Relaxed surfaces of WBeN2 (Pnnm)

Miller indices refer to the conventional cell with roughly a = 4.9 Å, b = 10.1 Å, c = 2.9 Å. A slab's termination, or an adsorbate's site, needn't be the most stable one. Unless it was free, the lattice is the bulk crystal's, which may come from another functional.

A (010) slab (8 Be, 16 N and 8 W atoms), relaxed in r2SCAN:
32
Lattice="2.818 0 0 0 5.0386 0 0 0 34.0554" pbc="T T F"
Be 0 1.689 7.661
N 1.409 0.883 8.118
N 0 3.184 8.276
W 0 4.925 9.416
W 1.409 2.43 9.613
N 1.409 0.652 10.768
N 0 3.381 10.858
Be 1.409 4.011 11.64
Be 1.409 1.063 12.381
N 0 1.652 13.186
N 1.409 4.34 13.25
W 1.409 2.59 14.468
W 0 0.071 14.572
N 0 1.82 15.795
N 1.409 4.174 15.849
Be 0 3.58 16.653
Be 0 1.458 17.403
N 1.409 0.865 18.206
N 0 3.219 18.26
W 0 4.968 19.483
W 1.409 2.449 19.587
N 1.409 0.699 20.805
N 0 3.386 20.869
Be 1.409 3.976 21.675
Be 1.409 1.027 22.415
N 0 1.657 23.197
N 1.409 4.387 23.287
W 1.409 2.608 24.442
W 0 0.114 24.639
N 0 1.854 25.779
N 1.409 4.156 25.938
Be 0 3.35 26.395
